Relaxed structures from a DFT study of the reaction C3H4F3S* → C3H3F3 + S* + H* at a full inhibitor layer of CF3C2H4SH (bound by CF3C2H4SH + NH2* → C3H4SF3* + NH3; 3.4 per nm²) on amorphous Si3N4 with 4.3 NH2 and 4.3 NH per nm²

They can include metastable forms and reference structures, such as a clean host or a free molecule. Learned potentials proposed many of the starting structures, and made any amorphous part.

A slab (C12F12H36N42S4Si31), relaxed in r2SCAN+rVV10 with the first 39 atoms held:
137
Lattice="10.7284 0 0 0.5929 10.8538 0 0 0 27.5" pbc="T T F"
H 2.188 4.547 6
H 5.754 2.33 6.18
H 10.494 4.261 6.169
H 3.997 7.335 6.398
H 6.981 8.052 6.417
H 3.483 2.948 6.589
H 6.258 10.457 6.727
H 5.228 4.859 6.786
Si 1.007 4.577 6.898
H 1.956 8.568 7.009
H 10.335 1.802 7.178
N 3.734 6.919 7.282
Si 5.192 1.868 7.478
N 3.711 2.662 7.536
N 8.811 6.255 7.483
H 2.967 10.382 7.474
N 5.474 0.144 7.553
H 8.732 0.884 7.605
H 11.187 8.916 7.608
N 0.959 6.191 7.706
Si 7.428 7.49 7.714
N 8.138 0.096 7.828
Si 4.791 5.75 7.882
Si 2.231 7.385 7.867
N 10.335 8.554 8.019
N 1.193 3.546 8.275
Si 10.277 6.88 8.401
N 3.258 10.443 8.433
Si 10.619 2.415 8.501
N 6.178 6.616 8.522
Si 6.697 0.455 8.707
N 6.376 2.136 8.839
Si 2.889 3.427 8.774
Si 9.291 9.658 8.783
Si 8.696 4.95 8.914
N 7.897 8.588 8.904
N 9.094 3.269 8.985
N 3.942 4.813 9.137
N 2.371 7.853 9.543
Si 2.254 0.798 9.613
N 0.536 1.147 9.57
Si 3.481 9.26 9.631
N 9.798 5.953 9.779
Si 7.492 3.031 9.851
N 7.274 4.742 9.895
N 3.071 2.268 10.004
N 4.982 8.648 10.026
Si 6.644 8.916 10.04
Si 6.425 6.201 10.214
N 7.105 10.529 10.346
N 9.646 10.531 10.318
Si 3.934 5.09 10.822
N 3.409 10.562 10.8
Si 10.522 0.283 10.915
Si 1.969 7.066 11.097
N 7.041 7.588 11.092
N 5.008 6.288 11.225
N 2.314 5.341 11.287
Si 10.037 5.76 11.442
N 7.765 2.477 11.491
Si 8.426 10.319 11.512
Si 3.664 2.455 11.619
N 4.657 3.795 11.62
Si 4.701 7.937 11.625
N 0.959 9.699 11.622
N 11.103 7.077 11.681
N 10.528 4.12 11.812
N 3.035 7.986 12.141
N 4.741 1.253 12.199
Si 4.363 10.699 12.238
N 10.495 1.374 12.298
Si 9.43 2.787 12.32
Si 1.441 4.262 12.368
Si 10.639 8.564 12.405
N 8.957 8.844 12.359
H 5.024 4.072 12.529
N 8.759 6.037 12.542
Si 7.906 7.493 12.549
Si 6.447 1.738 12.56
N 2.241 2.723 12.602
N 5.263 9.273 12.613
Si 2.135 9.351 12.839
N 7.384 0.36 12.897
H 8.546 5.267 13.175
Si 1.293 1.409 13.267
N 2.941 10.819 13.311
H 5.327 9.109 13.614
H 7.984 10.706 13.769
N 9.023 3.314 13.897
N 0.873 8.739 13.856
S 1.231 5.196 14.297
S 6.7 7.435 14.337
S 6.133 2.911 14.368
H 8.405 2.758 14.474
H 9.84 3.562 14.453
H 3.398 6.242 14.496
H 1.022 7.972 14.501
H 3.862 2.096 14.577
H 3.522 4.477 14.621
H 5.851 10.823 14.688
C 2.94 5.348 14.927
H 9.749 7.15 14.995
C 4.756 2.025 15.194
H 0.619 10.506 15.152
S 0.935 1.909 15.312
H 7.911 5.547 15.262
C 4.978 0.566 15.557
C 7.745 6.582 15.565
H 9.568 0.83 15.716
C 10.601 0.5 15.821
C 9.051 7.314 15.818
H 4.036 0.167 15.939
H 8.882 8.389 15.921
F 7.292 0.415 16.11
H 4.583 2.612 16.097
C 2.857 5.442 16.446
H 7.123 6.575 16.46
F 2.4 9.419 16.543
C 6.025 0.305 16.607
F 5.16 4.942 16.741
F 4.589 7.034 16.715
H 2.144 6.21 16.752
H 2.523 4.494 16.873
F 9.986 5.527 17.07
C 4.169 5.804 17.083
C 9.732 6.85 17.075
F 6.52 9.906 17.089
F 10.922 7.481 17.234
C 0.101 0.066 17.26
H 10.665 10.174 17.515
C 2.031 10.271 17.526
F 2.438 0.319 17.649
F 5.946 1.147 17.646
H 10.725 0.894 17.965
F 9.004 7.108 18.174
F 4.089 5.796 18.421
F 2.009 9.565 18.67

A slab (C9F9H33N42S4Si31), relaxed in r2SCAN+rVV10 with the first 39 atoms held:
128
Lattice="10.7284 0 0 0.5929 10.8538 0 0 0 27.5" pbc="T T F"
H 2.188 4.547 6
H 5.754 2.33 6.18
H 10.494 4.261 6.169
H 3.997 7.335 6.398
H 6.981 8.052 6.417
H 3.483 2.948 6.589
H 6.258 10.457 6.727
H 5.228 4.859 6.786
Si 1.007 4.577 6.898
H 1.956 8.568 7.009
H 10.335 1.802 7.178
N 3.734 6.919 7.282
Si 5.192 1.868 7.478
N 3.711 2.662 7.536
N 8.811 6.255 7.483
H 2.967 10.382 7.474
N 5.474 0.144 7.553
H 8.732 0.884 7.605
H 11.187 8.916 7.608
N 0.959 6.191 7.706
Si 7.428 7.49 7.714
N 8.138 0.096 7.828
Si 4.791 5.75 7.882
Si 2.231 7.385 7.867
N 10.335 8.554 8.019
N 1.193 3.546 8.275
Si 10.277 6.88 8.401
N 3.258 10.443 8.433
Si 10.619 2.415 8.501
N 6.178 6.616 8.522
Si 6.697 0.455 8.707
N 6.376 2.136 8.839
Si 2.889 3.427 8.774
Si 9.291 9.658 8.783
Si 8.696 4.95 8.914
N 7.897 8.588 8.904
N 9.094 3.269 8.985
N 3.942 4.813 9.137
N 2.371 7.853 9.543
Si 2.246 0.793 9.618
N 0.53 1.135 9.551
Si 3.491 9.256 9.618
N 9.796 5.969 9.789
Si 7.487 3.033 9.855
N 7.275 4.744 9.891
N 3.063 2.261 10.004
N 4.986 8.639 10.019
Si 6.647 8.914 10.041
Si 6.426 6.199 10.214
N 7.098 10.53 10.344
N 9.641 10.511 10.325
Si 3.929 5.082 10.824
N 3.395 10.536 10.806
Si 10.497 0.332 10.916
Si 1.98 7.044 11.086
N 7.046 7.585 11.098
N 5.008 6.283 11.223
N 2.304 5.332 11.279
N 7.746 2.492 11.492
Si 10.035 5.76 11.453
Si 8.408 10.333 11.517
Si 3.628 2.454 11.637
N 4.635 3.79 11.631
Si 4.712 7.929 11.62
N 0.942 9.732 11.64
N 0.389 7.089 11.707
N 10.527 4.135 11.814
N 3.031 7.973 12.133
N 4.74 1.261 12.178
Si 4.387 10.706 12.235
N 10.466 1.397 12.269
Si 9.423 2.795 12.329
Si 10.612 8.582 12.321
Si 1.435 4.242 12.385
N 8.952 8.853 12.378
H 4.99 4.063 12.546
Si 6.432 1.756 12.56
N 2.215 2.706 12.614
N 8.763 6.045 12.557
Si 7.894 7.489 12.568
N 5.273 9.265 12.595
Si 2.216 9.401 12.729
N 7.33 0.348 12.888
H 8.586 5.272 13.205
N 2.983 10.807 13.308
Si 1.252 1.407 13.407
H 5.359 9.115 13.597
H 8.103 10.825 13.806
N 9.017 3.344 13.9
N 0.919 8.696 13.877
S 1.259 5.22 14.304
H 1.117 7.8 14.334
S 6.111 2.904 14.37
S 6.692 7.441 14.353
H 8.408 2.76 14.462
H 9.867 3.454 14.459
H 3.87 1.981 14.641
H 3.436 4.242 14.626
H 3.518 6.013 14.619
H 0.65 9.4 14.571
H 5.9 10.757 14.727
C 2.953 5.151 14.983
H 9.714 7.077 14.978
C 4.789 1.958 15.226
S 0.72 1.585 15.329
H 7.849 5.51 15.262
C 5.088 0.516 15.603
C 7.715 6.547 15.573
C 9.042 7.242 15.822
F 7.446 0.433 15.954
H 8.899 8.315 15.966
H 4.192 0.106 16.076
H 4.618 2.544 16.128
C 2.855 5.152 16.505
H 7.095 6.555 16.47
C 6.235 0.312 16.561
F 5.187 4.77 16.785
F 4.498 6.822 16.84
H 2.56 4.167 16.871
H 2.106 5.866 16.851
F 9.948 5.394 17.003
C 9.745 6.721 17.047
F 6.799 9.923 17.085
C 4.146 5.554 17.161
F 10.965 7.308 17.168
F 6.221 1.181 17.579
F 9.066 6.986 18.173
F 4.069 5.491 18.496
